Relaxed point defects in Sr2NbO3N (Cmcm)

Each is one defect in a periodic cell, named by the atoms that it adds and removes. Nearby atoms may have rearranged, and its site needn't be the most stable one. Unless it was free, the lattice is the bulk crystal's, which may come from another functional.

One N vacancy (N11Nb12O36Sr24, charge +3), loosely relaxed in r2SCAN:
83
Lattice="0 0 11.4474 6.2474 -8.6896 5.7237 6.2474 8.6896 5.7237" pbc="T T T"
Sr 4.382 -4.23 4.245
Sr 1.809 -1.314 4.261
O 2.034 1.32 4.339
Sr 4.461 1.577 4.311
O 4.215 4.261 4.3
O 4.223 -1.62 4.353
O 0.009 0.007 5.744
N 6.243 -0.045 5.736
O 6.25 -8.518 5.797
O 4.324 -4.555 6.857
Sr 1.816 1.35 7.001
Sr 4.399 -1.437 7.147
Sr 4.462 4.215 7.133
Nb 6.253 7.148 7.138
Nb 6.253 -4.317 7.246
Nb 6.246 1.337 7.18
O 4.209 1.549 7.151
O 2.005 -1.234 7.268
N 6.247 -5.897 8.428
O 6.263 -2.963 8.526
N 6.245 -0.032 8.56
O 6.246 2.868 8.589
N 6.251 5.8 8.572
O 6.245 8.642 8.651
O 4.244 -1.649 9.918
O 8.257 -1.632 9.923
Nb 6.25 -7.132 9.967
Sr 1.844 -1.473 10.024
Sr 10.658 -1.49 10.031
O 4.253 4.203 9.989
O 8.253 4.187 9.969
Nb 6.256 4.449 9.973
Sr 4.436 -4.242 10.146
Nb 6.249 -1.307 10.072
Sr 4.417 1.631 10.057
Sr 8.084 1.623 10.056
Sr 8.067 -4.239 10.155
O 1.903 1.746 10.355
O 10.599 1.768 10.38
N 6.25 -5.79 11.433
O 6.251 -2.901 11.412
N 6.244 0.009 11.436
O 6.256 2.894 11.445
N 6.269 5.785 11.457
O 4.218 -4.212 12.802
O 8.282 -4.214 12.808
O 2.029 -1.276 12.825
O 10.475 -1.292 12.806
Sr 4.422 4.172 12.833
Sr 8.08 4.165 12.847
Nb 6.254 7.102 12.821
Nb 6.249 -4.45 12.911
Sr 4.442 -1.584 12.899
Sr 8.057 -1.578 12.897
Sr 1.87 1.33 12.918
Nb 6.247 1.34 12.92
Sr 10.63 1.322 12.927
O 4.248 1.6 12.906
O 8.25 1.588 12.913
O 6.251 -2.854 14.229
N 6.244 -0.011 14.322
O 6.246 2.918 14.305
N 6.25 5.823 14.332
O 6.23 -8.614 14.371
N 6.249 -5.706 14.426
Nb 6.246 -7.255 15.653
Sr 8.119 -4.231 15.694
Sr 10.693 -1.322 15.72
O 8.292 4.245 15.728
Nb 6.256 4.446 15.713
O 8.274 -1.608 15.796
Nb 6.248 -1.362 15.753
O 10.466 1.314 15.798
Sr 8.039 1.568 15.754
O 6.254 -3.104 17.065
O 6.255 2.89 17.167
N 6.265 5.82 17.161
O 8.175 -4.584 18.293
Sr 10.685 1.345 18.443
Sr 8.099 -1.425 18.591
O 8.288 1.534 18.603
Sr 8.042 4.207 18.586
O 10.497 -1.257 18.681

One N vacancy (N11Nb12O36Sr24, charge -1), loosely relaxed in r2SCAN:
83
Lattice="0 0 11.4474 6.2474 -8.6896 5.7237 6.2474 8.6896 5.7237" pbc="T T T"
Sr 4.43 -4.194 4.275
O 4.206 -1.583 4.32
Sr 1.788 -1.309 4.299
O 2.043 1.32 4.291
Sr 4.47 1.576 4.298
O 4.209 4.201 4.273
N 6.258 -0.017 5.738
O 6.254 -8.644 5.779
O 4.236 -4.329 7.005
Nb 6.249 -4.49 7.121
Sr 4.458 -1.58 7.123
Sr 1.795 1.348 7.147
Sr 4.47 4.218 7.146
Nb 6.25 7.146 7.146
O 2.035 -1.246 7.198
Nb 6.253 1.339 7.16
O 4.209 1.591 7.166
N 6.246 -5.85 8.491
O 6.254 -2.929 8.495
N 6.25 -0.009 8.58
O 6.248 2.9 8.591
N 6.252 5.786 8.57
O 6.249 8.646 8.627
Nb 6.25 -7.144 10.019
Sr 4.457 -4.243 10.024
Sr 8.043 -4.24 10.025
O 4.22 -1.646 9.976
O 8.283 -1.644 9.971
Nb 6.251 -1.358 9.999
Sr 1.796 -1.314 10.04
Sr 10.704 -1.318 10.039
Sr 4.466 1.605 10.029
Sr 8.035 1.606 10.028
O 4.227 4.207 10.021
O 8.275 4.209 10.019
Nb 6.251 4.473 10.017
O 2.016 1.439 10.155
O 10.482 1.436 10.172
N 6.251 -5.792 11.445
O 6.253 -2.924 11.413
N 6.257 -0.022 11.435
O 6.253 2.896 11.444
O 6.255 -8.662 11.476
N 6.252 5.815 11.457
Nb 6.25 -4.442 12.872
O 4.211 -4.209 12.867
O 8.29 -4.215 12.875
Sr 4.466 -1.584 12.864
Sr 8.037 -1.587 12.867
O 2.048 -1.311 12.855
O 10.454 -1.311 12.854
Sr 1.824 1.301 12.893
Nb 6.249 1.321 12.874
Sr 10.677 1.301 12.886
O 4.226 1.584 12.864
O 8.274 1.586 12.877
Sr 4.465 4.188 12.86
Sr 8.035 4.187 12.863
Nb 6.252 7.152 12.891
O 6.246 -2.851 14.262
N 6.246 0.007 14.321
O 6.247 2.895 14.298
N 6.254 5.803 14.31
O 6.241 -8.655 14.396
N 6.244 -5.734 14.401
Sr 8.07 -4.198 15.726
Nb 6.251 -1.354 15.745
Sr 10.713 -1.312 15.748
Sr 8.033 1.58 15.742
O 8.292 4.199 15.723
Nb 6.25 4.455 15.731
Nb 6.25 -7.095 15.77
O 8.294 -1.586 15.752
O 10.458 1.314 15.75
O 6.251 -2.941 17.112
O 6.248 2.896 17.169
N 6.251 5.811 17.151
O 8.264 -4.336 18.452
Sr 8.043 -1.582 18.578
O 10.466 -1.253 18.638
Sr 10.707 1.345 18.583
O 8.293 1.595 18.617
Sr 8.033 4.216 18.592

One Nb vacancy (N12Nb11O36Sr24, charge -5), loosely relaxed in r2SCAN:
83
Lattice="0 0 11.4474 6.2474 -8.6896 5.7237 6.2474 8.6896 5.7237" pbc="T T T"
O 4.191 -1.547 4.3
Sr 1.795 -1.282 4.292
O 2.07 1.28 4.317
Sr 4.463 1.564 4.305
O 4.212 4.181 4.332
Sr 4.492 -4.265 4.659
O 6.247 2.905 5.741
N 6.245 5.795 5.739
O 3.887 -4.191 7.154
Sr 4.485 -1.818 7.154
O 2.046 -1.289 7.16
Sr 1.789 1.329 7.151
Nb 6.249 1.309 7.155
O 4.21 1.641 7.151
Sr 4.416 4.218 7.152
Nb 6.25 7.191 7.154
N 6.236 -5.875 8.614
O 6.248 -2.822 8.645
N 6.245 0.033 8.607
O 6.246 2.905 8.564
N 6.241 5.795 8.566
O 6.245 8.648 8.606
Sr 4.492 -4.262 9.655
Sr 7.994 -4.268 9.675
Nb 6.245 -7.088 9.973
O 8.305 -1.552 10.009
O 4.194 -1.545 10.024
Nb 6.251 -1.397 10.001
Sr 1.796 -1.283 10.017
Sr 10.699 -1.292 10.017
O 2.067 1.281 9.979
O 10.421 1.264 9.979
Sr 4.462 1.565 10.011
Sr 8.032 1.564 10.007
O 4.215 4.183 9.977
O 8.281 4.18 9.967
Nb 6.249 4.457 9.978
N 6.257 0.008 11.448
O 6.249 2.875 11.4
N 6.257 5.778 11.432
N 6.253 -5.787 11.461
O 6.254 -2.839 11.465
O 6.248 8.629 11.467
Nb 6.242 -4.467 12.878
O 4.222 -4.167 12.863
O 8.271 -4.17 12.887
Sr 4.448 -1.613 12.873
Sr 8.047 -1.617 12.882
O 2.034 -1.332 12.879
O 10.459 -1.314 12.874
Nb 6.248 1.294 12.879
O 4.219 1.602 12.871
O 8.28 1.607 12.882
Sr 10.741 1.619 12.877
Sr 1.755 1.682 12.872
Sr 4.589 4.194 12.873
Sr 7.907 4.191 12.879
Nb 6.252 7.15 12.878
N 6.24 -5.788 14.292
O 6.241 -2.842 14.291
N 6.245 0.004 14.302
N 6.251 5.778 14.32
O 6.245 8.635 14.281
O 6.243 2.874 14.353
O 8.303 -1.551 15.733
Sr 10.7 -1.289 15.743
Nb 6.241 -7.088 15.785
Nb 6.246 -1.395 15.758
O 10.422 1.27 15.777
Sr 8.03 1.562 15.75
O 8.279 4.178 15.778
Nb 6.247 4.457 15.779
Sr 7.996 -4.275 16.079
N 6.234 -5.873 17.14
O 6.253 -2.825 17.107
N 6.248 0.033 17.147
O 6.248 8.645 17.143
O 8.6 -4.236 18.601
Sr 8.012 -1.844 18.601
O 10.452 -1.309 18.599
Sr 10.703 1.317 18.597
O 8.285 1.645 18.6
Sr 8.079 4.221 18.598

One Nb vacancy (N12Nb11O36Sr24, charge -4, atomic moments summing to 0.9 μB), loosely relaxed in r2SCAN:
83
Lattice="0 0 11.4474 6.2474 -8.6896 5.7237 6.2474 8.6896 5.7237" pbc="T T T"
O 2.056 1.297 4.22
O 4.196 -1.518 4.318
Sr 1.801 -1.28 4.294
Sr 4.464 1.551 4.302
O 4.214 4.19 4.328
Sr 4.474 -4.245 4.737
O 0.023 0.026 5.71
O 6.257 2.909 5.733
N 6.258 5.773 5.74
N 6.227 -5.933 5.836
O 4.213 1.625 7.123
O 3.86 -4.048 7.152
Sr 4.476 -1.727 7.153
O 2.02 -1.191 7.188
Nb 6.256 1.31 7.156
Sr 1.788 1.37 7.17
Sr 4.414 4.198 7.152
Nb 6.254 7.151 7.155
N 6.213 -5.935 8.469
O 6.238 -2.826 8.643
N 6.242 0.03 8.604
O 6.228 2.907 8.572
N 6.232 5.773 8.566
O 6.23 8.614 8.612
Sr 8.012 -4.268 9.6
Sr 4.469 -4.247 9.589
Nb 6.239 -7.092 9.947
O 8.31 -1.57 9.98
Nb 6.262 -1.407 9.998
Sr 1.8 -1.281 9.994
Sr 10.696 -1.302 10.015
O 2.05 1.304 10.022
Sr 4.467 1.553 10.032
Sr 8.033 1.563 10.006
O 4.227 4.188 10.025
O 8.28 4.183 9.966
Nb 6.256 4.447 9.991
O 4.202 -1.526 10.052
O 10.425 1.253 10.079
N 6.256 -5.763 11.403
N 6.302 0.005 11.444
O 6.267 2.878 11.406
N 6.276 5.82 11.436
O 6.272 -2.841 11.481
O 4.222 -4.19 12.826
O 4.227 1.573 12.835
Nb 6.228 -4.455 12.879
O 8.256 -4.226 12.921
Sr 4.453 -1.616 12.862
Sr 8.046 -1.647 12.898
O 2.036 -1.309 12.903
O 10.46 -1.306 12.851
Nb 6.26 1.281 12.878
Sr 1.802 1.426 12.881
Sr 10.688 1.364 12.875
O 8.284 1.618 12.915
Sr 4.587 4.181 12.862
Sr 7.907 4.186 12.896
Nb 6.254 7.169 12.878
O 6.216 -2.845 14.274
N 6.252 -0.001 14.304
O 6.219 2.873 14.349
N 6.236 5.82 14.317
N 6.2 -5.764 14.35
O 8.304 -1.572 15.708
O 10.432 1.264 15.74
Sr 8.031 1.566 15.731
O 8.267 4.184 15.73
Nb 6.228 -7.093 15.808
Nb 6.252 -1.405 15.763
Sr 10.697 -1.302 15.762
Nb 6.24 4.447 15.765
Sr 8.016 -4.271 16.138
O 6.258 -2.829 17.11
N 6.28 0.031 17.148
O 6.269 8.615 17.142
O 8.615 -4.139 18.603
Sr 8.02 -1.787 18.603
O 10.476 -1.223 18.563
Sr 10.698 1.341 18.584
O 8.287 1.653 18.622
Sr 8.08 4.209 18.603
O 12.471 0.024 20.042

One interstitial O atom (N12Nb12O37Sr24, charge -2), relaxed in r2SCAN:
85
Lattice="0 0 11.4474 6.2474 -8.6896 5.7237 6.2474 8.6896 5.7237" pbc="T T T"
O 2.07 1.149 4.094
Sr 1.809 -1.42 4.222
Sr 4.337 -4.339 4.382
Sr 4.416 1.61 4.367
O 4.205 4.157 4.475
O 4.176 -1.734 4.627
O 0.126 -0.016 5.718
O 4.208 1.629 6.971
Sr 4.416 4.179 7.071
Nb 6.325 -4.431 7.155
Sr 4.468 -1.602 7.163
Sr 1.838 1.234 7.202
Nb 6.241 1.34 7.155
Nb 6.125 7.143 7.158
O 2.051 -1.464 7.259
O 4.389 -4.072 7.408
O 0.083 -0.058 8.535
N 6.335 -5.797 8.601
O 6.328 -2.844 8.641
N 6.079 0.017 8.6
O 6.15 2.904 8.575
N 5.818 5.837 8.563
O 8.144 4.59 9.542
O 2.093 1.209 9.82
O 10.636 1.18 9.756
O 8.3 -1.436 9.908
Nb 6.326 -7.129 10.01
Sr 4.488 -4.246 10.011
Sr 8.084 -4.132 9.966
Sr 1.814 -1.377 9.977
Nb 6.266 -1.319 10.014
Sr 10.716 -1.289 10.002
Sr 8.144 1.616 9.998
Nb 6.205 4.477 9.964
Sr 4.457 1.599 10.094
O 4.227 -1.661 10.175
O 4.173 4.12 10.205
N 6.54 -5.794 11.447
O 0.144 0.009 11.42
O 9.376 2.899 11.447
N 6.27 5.787 11.414
O 6.372 -2.877 11.458
N 6.274 0.004 11.483
O 6.398 2.897 11.453
O 10.424 -1.152 12.543
O 4.28 -4.327 12.683
O 4.175 1.665 12.695
Sr 4.424 -1.669 12.778
Sr 10.587 1.446 12.784
Sr 4.458 4.189 12.794
Nb 6.327 -4.458 12.873
Sr 8.059 -1.474 12.942
Sr 1.801 1.246 12.938
Nb 6.213 1.321 12.913
Sr 8.145 4.187 12.89
Nb 6.264 7.114 12.868
O 1.97 -1.439 13.039
O 8.317 -4.044 13.075
O 8.149 1.202 13.349
N 6.338 -5.789 14.294
O 6.113 -2.895 14.32
N 5.827 -0.042 14.332
O 12.363 -0.008 14.306
O 6.154 2.884 14.329
N 6.071 5.776 14.295
O 8.219 -1.462 15.575
O 8.271 4.253 15.636
Nb 6.325 -7.154 15.73
Sr 8.049 -4.141 15.676
Nb 6.126 -1.35 15.722
Nb 6.234 4.454 15.725
Sr 10.667 -1.224 15.837
Sr 8.061 1.53 15.789
O 10.527 1.428 15.932
N 6.373 -5.791 17.17
O 6.391 -2.899 17.204
N 6.285 0 17.18
O 6.357 2.9 17.176
N 6.274 5.794 17.163
O 10.473 -1.231 18.442
Sr 8.063 4.267 18.546
Sr 8.064 -1.52 18.636
Sr 10.736 1.353 18.602
O 8.273 1.551 18.707
O 8.339 -4.107 18.796

One interstitial O atom (N12Nb12O37Sr24, charge -1, atomic moments summing to 0.9 μB), loosely relaxed in r2SCAN:
85
Lattice="0 0 11.4474 6.2474 -8.6896 5.7237 6.2474 8.6896 5.7237" pbc="T T T"
O 2.037 1.259 4.108
Sr 1.814 -1.384 4.222
Sr 4.399 -4.234 4.335
Sr 4.418 1.627 4.365
O 4.232 4.243 4.468
O 4.198 -1.66 4.608
O 0.132 -0.015 5.726
O 4.214 1.636 6.957
Sr 4.447 -1.573 7.143
Nb 6.232 1.34 7.142
Sr 4.432 4.212 7.056
Nb 6.281 -4.442 7.154
O 4.311 -4.056 7.241
Sr 1.827 1.294 7.177
Nb 6.196 7.13 7.151
O 2.049 -1.288 7.341
N 6.183 -5.805 8.594
O 6.25 -2.873 8.633
N 6.064 0.02 8.603
O 6.145 2.919 8.589
N 5.894 5.826 8.572
O 8.196 4.593 9.616
O 2.061 1.294 9.779
O 8.278 -1.464 9.851
Sr 8.058 1.498 9.927
Nb 6.26 -7.137 10.015
Sr 4.457 -4.229 10.015
Sr 8.069 -4.178 9.965
Sr 1.81 -1.33 9.954
Nb 6.241 -1.332 10.01
Sr 10.706 -1.338 10.019
O 10.532 1.181 9.974
Nb 6.239 4.478 9.972
Sr 4.452 1.628 10.089
O 4.215 -1.654 10.197
O 4.2 4.183 10.257
O 9.53 2.737 11.266
O 0.177 0.017 11.446
O 6.447 2.881 11.428
N 6.437 -5.793 11.451
O 6.4 -2.879 11.458
N 6.299 -0.012 11.483
N 6.353 5.784 11.451
O 10.454 -1.25 12.552
O 4.253 -4.235 12.664
O 4.188 1.656 12.656
Sr 4.42 -1.634 12.786
Sr 10.646 1.301 12.79
Sr 4.46 4.226 12.814
Nb 6.278 -4.453 12.865
Sr 8.064 -1.51 12.932
Nb 6.211 1.323 12.902
Sr 8.148 4.07 12.873
Nb 6.293 7.117 12.864
Sr 1.803 1.295 12.972
O 8.291 -4.143 13.083
O 1.998 -1.379 13.094
O 8.18 1.331 13.303
N 6.191 -5.774 14.316
O 6.118 -2.872 14.31
N 5.898 -0.012 14.34
O 12.356 -0.016 14.317
O 6.104 2.897 14.305
N 6.174 5.794 14.315
O 8.238 -1.486 15.541
O 8.291 4.147 15.564
Nb 6.33 -7.133 15.734
Sr 8.059 -4.154 15.67
Nb 6.17 -1.342 15.726
Nb 6.285 4.449 15.715
Sr 10.676 -1.28 15.844
Sr 8.066 1.523 15.762
O 10.493 1.331 15.981
N 6.384 -5.792 17.176
O 6.409 -2.901 17.187
N 6.334 -0.003 17.191
O 6.356 2.896 17.172
N 6.385 5.784 17.17
O 10.485 -1.311 18.452
Sr 10.711 1.313 18.612
Sr 8.073 4.234 18.598
Sr 8.06 -1.557 18.66
O 8.299 -4.176 18.832
O 8.263 1.569 18.762
O 12.433 -0.008 20.025

One interstitial N atom (N13Nb12O36Sr24, charge +1), loosely relaxed in r2SCAN:
85
Lattice="0 0 11.4474 6.2474 -8.6896 5.7237 6.2474 8.6896 5.7237" pbc="T T T"
O 0.142 -0.006 2.896
O 4.218 -1.482 4.03
Sr 4.328 -4.003 4.061
O 4.222 4.226 4.06
Sr 4.44 1.589 4.231
Sr 1.8 -1.267 4.352
O 2.011 1.408 4.44
N 5.334 -5.721 5.631
O 6.042 -2.993 5.657
N 6.128 -0.014 5.739
O 6.08 2.908 5.724
N 6.076 5.824 5.723
O 2.03 -1.247 6.948
Sr 1.82 1.358 7.138
Nb 6.252 1.35 7.154
Sr 4.436 4.21 7.215
Nb 6.235 7.13 7.153
Nb 6.146 -4.297 7.265
Sr 4.41 -1.476 7.253
O 4.232 1.564 7.368
O 4.158 -3.942 7.588
N 6.235 -5.813 8.511
O 6.415 -2.884 8.601
O 0.132 0.015 8.572
N 6.413 0.007 8.592
O 6.368 2.903 8.589
N 6.404 5.801 8.585
O 10.407 1.076 9.608
O 4.228 4.259 9.823
O 4.268 -1.535 9.901
Sr 10.655 -1.372 9.911
Nb 6.238 -7.124 10.017
Nb 6.294 -1.295 10.047
Sr 4.423 1.573 9.965
Nb 6.26 4.449 10
Sr 8.07 -4.237 10.056
Sr 4.39 -4.148 10.061
Sr 1.838 -1.32 10.05
O 2.023 1.205 10.075
Sr 8.099 1.605 10.063
O 8.286 -1.636 10.243
O 8.272 4.189 10.212
N 6.175 5.794 11.445
N 6.11 -5.783 11.456
O 6.158 -2.898 11.459
N 6.2 0.023 11.464
O 12.298 0.118 11.518
O 6.092 2.911 11.451
O 2.004 -1.277 12.633
O 8.262 -4.262 12.73
O 8.289 1.664 12.675
Sr 8.059 -1.602 12.824
Sr 1.855 1.248 12.849
Sr 8.091 4.246 12.824
Nb 6.268 7.122 12.841
Nb 6.242 -4.435 12.874
Sr 4.445 -1.508 12.87
Nb 6.281 1.387 12.877
Sr 4.407 4.24 12.913
O 4.204 -4.142 13.003
O 10.461 -1.322 13.147
Sr 10.606 1.192 13.081
O 4.245 1.54 13.075
O 6.366 -2.849 14.275
N 6.441 0.039 14.321
O 6.378 2.924 14.309
N 6.389 5.822 14.314
N 6.286 -5.726 14.41
Nb 6.164 -7.241 15.633
O 10.451 1.259 15.606
Nb 6.256 -1.301 15.716
Sr 10.683 -1.348 15.732
Nb 6.232 4.472 15.726
Sr 8.075 -4.146 15.793
Sr 8.045 1.621 15.812
O 8.257 -1.625 15.966
O 8.239 4.223 15.978
O 12.406 0.024 17.164
N 6.543 -5.866 17.291
O 8.252 1.635 18.372
O 8.254 -4.081 18.478
Sr 8.081 -1.558 18.54
Sr 8.032 4.229 18.523
Sr 10.642 1.286 18.573
O 10.495 -1.327 18.719

One interstitial N atom (N13Nb12O36Sr24, charge +3), loosely relaxed in r2SCAN:
85
Lattice="0 0 11.4474 6.2474 -8.6896 5.7237 6.2474 8.6896 5.7237" pbc="T T T"
O 0.116 -0.039 2.926
O 4.234 4.251 4.037
O 4.254 -1.46 4.058
Sr 4.461 1.556 4.211
Sr 1.833 -1.233 4.347
O 2.019 1.442 4.403
O 6.062 -3.139 5.628
N 5.285 -5.807 5.714
N 6.147 -0.028 5.741
O 6.097 2.904 5.722
N 6.161 5.84 5.696
N 4.222 -5.502 6.011
O 2.064 -1.284 6.906
Sr 1.85 1.394 6.987
Sr 4.421 -1.46 7.204
Nb 6.207 1.355 7.181
Sr 4.468 4.282 7.233
Nb 6.329 7.121 7.156
Nb 6.329 -4.212 7.318
O 4.214 1.552 7.402
O 4.273 -3.934 7.583
N 6.197 -5.84 8.446
O 6.721 -2.87 8.544
O 0.415 0.014 8.627
N 6.397 0 8.582
O 6.373 2.89 8.59
N 6.52 5.789 8.562
O 4.319 -1.65 9.798
O 4.286 4.297 9.807
Nb 6.228 -7.113 9.988
Sr 10.673 -1.397 9.951
Sr 4.408 1.654 10.017
Nb 6.321 4.442 9.989
Sr 4.413 -4.206 10.09
Sr 1.909 -1.525 10.059
Nb 6.3 -1.277 10.077
Sr 8.132 1.571 10.053
Sr 8.12 -4.259 10.196
O 8.304 4.169 10.188
O 8.311 -1.531 10.279
O 1.884 1.76 10.385
N 6.15 -5.779 11.44
O 6.217 -2.909 11.417
N 6.133 0.033 11.445
N 6.183 5.794 11.434
O 12.309 0.216 11.544
O 6.132 2.915 11.45
O 2.038 -1.204 12.577
O 8.296 1.585 12.662
O 8.274 -4.316 12.76
Sr 8.076 -1.62 12.821
Sr 8.14 4.214 12.82
Nb 6.316 7.105 12.811
Nb 6.234 -4.441 12.882
O 4.204 -4.101 12.9
Sr 4.459 -1.461 12.884
Sr 1.833 1.392 12.882
Nb 6.306 1.376 12.897
Sr 4.43 4.194 12.874
O 10.507 -1.458 13.124
O 4.277 1.551 13.085
Sr 10.561 0.988 13.2
O 6.368 -2.837 14.238
N 6.483 0.023 14.324
O 6.404 2.92 14.295
N 6.417 5.814 14.3
N 6.176 -5.708 14.423
Sr 4.316 -3.909 15.372
Nb 6.242 -7.321 15.583
Sr 8.08 -4.266 15.715
Sr 10.71 -1.428 15.733
Nb 6.312 -1.309 15.727
O 10.452 1.239 15.681
Nb 6.23 4.467 15.705
Sr 8.04 1.633 15.849
O 8.265 4.25 15.943
O 8.274 -1.656 16.035
O 12.452 0.047 17.192
O 8.181 -4.595 18.241
O 8.261 1.543 18.406
Sr 8.168 -1.297 18.547
Sr 10.668 1.333 18.534
Sr 8.042 4.169 18.49
O 10.574 -1.24 18.806
O 10.513 1.098 21.071

One interstitial N atom (N13Nb12O36Sr24, charge -1), loosely relaxed in r2SCAN:
85
Lattice="0 0 11.4474 6.2474 -8.6896 5.7237 6.2474 8.6896 5.7237" pbc="T T T"
O 0.09 -0.024 2.896
O 4.214 -1.491 4.1
O 4.228 4.21 4.116
Sr 4.378 -4.099 4.153
Sr 4.435 1.585 4.256
Sr 1.794 -1.267 4.365
O 2.007 1.352 4.391
N 5.407 -5.781 5.723
O 6.133 -2.922 5.679
N 6.148 0.01 5.727
O 6.111 2.911 5.72
N 6.129 5.814 5.718
O 2.026 -1.263 6.976
Nb 6.188 -4.434 7.135
Sr 4.429 -1.545 7.224
Sr 1.794 1.345 7.207
Nb 6.259 1.357 7.162
Sr 4.436 4.229 7.193
Nb 6.248 7.132 7.166
O 4.232 1.594 7.325
O 4.148 -4.004 7.472
N 6.229 -5.809 8.566
O 6.302 -2.871 8.574
O 0.055 0.009 8.593
N 6.396 0.015 8.583
O 6.365 2.91 8.58
N 6.399 5.793 8.581
O 10.395 1.145 9.693
O 4.226 4.244 9.804
O 4.224 -1.509 9.899
Sr 10.674 -1.314 9.947
O 2.047 1.217 9.882
Sr 4.422 1.569 9.948
Nb 6.211 -7.11 10.024
Sr 8.046 -4.212 9.965
Sr 4.417 -4.148 9.966
Nb 6.262 -1.33 10.014
Nb 6.248 4.461 10.028
Sr 1.799 -1.262 10.062
Sr 8.076 1.599 10.075
O 8.276 -1.615 10.203
O 8.263 4.187 10.215
N 6.109 -5.777 11.447
O 6.149 -2.886 11.428
N 6.171 0.014 11.448
O 6.081 2.91 11.443
N 6.157 5.809 11.444
O 12.382 0.057 11.487
O 2.021 -1.289 12.691
O 8.268 1.65 12.68
O 8.254 -4.217 12.785
Sr 8.045 -1.605 12.807
Sr 8.075 4.238 12.824
Nb 6.21 -4.444 12.871
Sr 4.437 -1.531 12.896
Sr 1.815 1.292 12.946
Nb 6.256 1.362 12.873
Sr 4.418 4.245 12.946
Nb 6.255 7.154 12.884
O 4.187 -4.098 13.002
Sr 10.628 1.236 13.019
O 10.459 -1.359 13.079
O 4.229 1.567 13.083
N 6.23 -5.741 14.331
O 6.333 -2.837 14.271
N 6.41 0.032 14.311
O 6.364 2.92 14.305
N 6.374 5.81 14.309
O 10.436 1.233 15.617
Sr 8.065 -4.161 15.665
Nb 6.254 -1.309 15.732
Sr 10.683 -1.332 15.726
Nb 6.248 4.468 15.739
Nb 6.189 -7.12 15.759
Sr 8.045 1.604 15.808
O 8.272 -1.586 15.925
O 8.262 4.196 15.947
N 6.852 -5.774 17.17
O 12.404 0.017 17.185
O 8.266 1.644 18.386
Sr 8.046 4.232 18.531
Sr 8.05 -1.608 18.553
Sr 10.667 1.289 18.649
O 8.292 -4.082 18.739
O 10.467 -1.339 18.721

One interstitial N atom (N13Nb12O36Sr24, charge -3), loosely relaxed in r2SCAN:
85
Lattice="0 0 11.4474 6.2474 -8.6896 5.7237 6.2474 8.6896 5.7237" pbc="T T T"
O 2.085 1.113 4.248
Sr 1.793 -1.441 4.267
Sr 4.341 -4.369 4.355
Sr 4.423 1.616 4.362
O 4.199 4.158 4.399
O 4.157 -1.767 4.556
O 0.028 0 5.718
N 6.229 0.005 5.721
N 6.227 5.794 5.713
O 4.2 1.628 7.024
O 2.043 -1.447 7.103
Sr 1.839 1.21 7.144
Sr 4.427 4.177 7.094
Nb 6.344 -4.429 7.171
Sr 4.462 -1.628 7.166
Nb 6.239 1.345 7.16
Nb 6.111 7.14 7.175
O 4.419 -4.088 7.49
O 0.164 -0.061 8.545
N 6.476 -5.794 8.593
O 6.419 -2.842 8.629
N 6.123 0.006 8.586
O 6.187 2.904 8.552
N 5.837 5.838 8.561
O 8.122 4.592 9.551
Nb 6.352 -7.125 10.011
Sr 4.497 -4.269 10.031
Sr 8.087 -4.099 10.038
Sr 1.802 -1.382 10.041
O 8.298 -1.43 10.048
Nb 6.25 -1.321 10.018
Sr 10.713 -1.248 10.01
O 2.115 1.155 9.98
Sr 8.142 1.638 9.983
Nb 6.2 4.465 9.99
O 4.215 -1.685 10.073
Sr 4.464 1.594 10.088
O 4.161 4.089 10.11
N 6.477 -5.792 11.44
O 6.272 -2.893 11.442
O 0.056 0.009 11.413
O 6.369 2.899 11.449
N 6.192 5.796 11.411
N 6.184 0.001 11.475
N 9.386 2.879 11.486
O 10.41 -1.152 12.616
O 4.283 -4.373 12.794
Sr 4.429 -1.691 12.8
O 4.153 1.709 12.763
Sr 4.465 4.194 12.82
Nb 6.352 -4.457 12.893
O 8.335 -4.011 12.88
O 1.98 -1.45 12.943
Sr 8.04 -1.458 12.911
Sr 1.797 1.226 12.88
Nb 6.198 1.312 12.927
Sr 10.589 1.446 12.869
Sr 8.134 4.184 12.927
Nb 6.245 7.119 12.883
O 8.111 1.137 13.355
N 6.503 -5.79 14.286
O 6.202 -2.886 14.297
N 5.798 -0.054 14.327
O 12.444 -0.015 14.309
O 6.196 2.883 14.335
N 6.121 5.786 14.298
Nb 6.343 -7.147 15.735
Sr 8.048 -4.116 15.746
Nb 6.104 -1.35 15.733
O 8.226 -1.439 15.65
O 8.278 4.253 15.715
Nb 6.235 4.453 15.742
Sr 10.676 -1.213 15.816
Sr 8.047 1.523 15.79
O 10.529 1.465 15.808
N 6.365 -5.786 17.164
O 6.32 -2.894 17.191
O 6.307 2.902 17.169
O 10.465 -1.206 18.528
O 8.364 -4.045 18.614
Sr 8.052 -1.508 18.587
Sr 10.747 1.387 18.578
O 8.277 1.545 18.603
Sr 8.045 4.268 18.555
O 10.667 1.243 21.082
